Relaxed crystal structures

AsS2 (C2), relaxed in optB86b-vdW:
{"group": "C2", "cell": {"a": 14.563, "b": 3.946, "c": 11.304, "beta": 123.78}, "sites": [["As", "4c", 0.1291, 0.0804, 0.436], ["As", "4c", 0.1849, 1, 0.0634], ["S", "4c", 0.0314, 0.3723, 0.9369], ["S", "4c", 0.0856, 0.4575, 0.5611], ["S", "4c", 0.1681, 0.8901, 0.8543], ["S", "4c", 0.2066, 0.472, 0.3544]]}

AsS2 (C2/m), relaxed in optB86b-vdW:
{"group": "C2/m", "cell": {"a": 14.782, "b": 3.696, "c": 11.361, "beta": 124.63}, "sites": [["As", "4i", 0.1264, 0, 0.4322], ["As", "4i", 0.185, 0, 0.0651], ["S", "4i", 0.0317, 0.5, 0.938], ["S", "4i", 0.0854, 0.5, 0.5573], ["S", "4i", 0.167, 0, 0.8525], ["S", "4i", 0.2068, 0.5, 0.3534]]}

AsTe2 (C2), relaxed in optB86b-vdW:
{"group": "C2", "cell": {"a": 17.531, "b": 4.127, "c": 12.954, "beta": 128.39}, "sites": [["As", "4c", 0.1282, 0, 0.4265], ["As", "4c", 0.1951, 0.955, 0.0701], ["Te", "4c", 0.0394, 0.4214, 0.9326], ["Te", "4c", 0.1001, 0.4721, 0.5623], ["Te", "4c", 0.1573, 0.9242, 0.8373], ["Te", "4c", 0.1955, 0.4721, 0.3399]]}

SbSe2 (C2/m), relaxed in optB86b-vdW:
{"group": "C2/m", "cell": {"a": 16.475, "b": 4.069, "c": 12.053, "beta": 126.58}, "sites": [["Sb", "4i", 0.1159, 0, 0.4069], ["Sb", "4i", 0.1923, 0, 0.0828], ["Se", "4i", 0.1584, 0, 0.8393], ["Se", "4i", 0.2912, 0, 0.6551], ["Se", "4i", 0.4109, 0, 0.4472], ["Se", "4i", 0.4659, 0, 0.0652]]}

PSe2 (C2), relaxed in optB86b-vdW:
{"group": "C2", "cell": {"a": 15.108, "b": 4.108, "c": 11.729, "beta": 124.26}, "sites": [["P", "4c", 0.1359, 0.0988, 0.4455], ["P", "4c", 0.1836, 1, 0.0541], ["Se", "4c", 0.0353, 0.3486, 0.9299], ["Se", "4c", 0.0958, 0.4452, 0.5692], ["Se", "4c", 0.1689, 0.8612, 0.8531], ["Se", "4c", 0.2026, 0.4619, 0.3526]]}

SbS2 (C2/m), relaxed in optB86b-vdW:
{"group": "C2/m", "cell": {"a": 15.456, "b": 3.923, "c": 11.444, "beta": 125.55}, "sites": [["Sb", "4i", 0.1141, 0, 0.4046], ["Sb", "4i", 0.192, 0, 0.0859], ["S", "4i", 0.0325, 0.5, 0.9409], ["S", "4i", 0.0816, 0.5, 0.5474], ["S", "4i", 0.1627, 0, 0.8467], ["S", "4i", 0.2125, 0.5, 0.3518]]}

SbTe2 (C2/m), relaxed in optB86b-vdW:
{"group": "C2/m", "cell": {"a": 18.102, "b": 4.325, "c": 13.004, "beta": 128.01}, "sites": [["Sb", "4i", 0.1185, 0, 0.4075], ["Sb", "4i", 0.195, 0, 0.0815], ["Te", "4i", 0.0366, 0.5, 0.9304], ["Te", "4i", 0.0954, 0.5, 0.5557], ["Te", "4i", 0.155, 0, 0.8319], ["Te", "4i", 0.2037, 0.5, 0.3377]]}

AsS2 (C2/m), relaxed in r2SCAN:
{"group": "C2/m", "cell": {"a": 14.583, "b": 3.705, "c": 11.728, "beta": 119.27}, "sites": [["As", "4i", 0.1338, 0, 0.4516], ["As", "4i", 0.1733, 0, 0.0493], ["S", "4i", 0.0304, 0.5, 0.9368], ["S", "4i", 0.0802, 0.5, 0.5619], ["S", "4i", 0.1831, 0, 0.8648], ["S", "4i", 0.2114, 0.5, 0.3637]]}
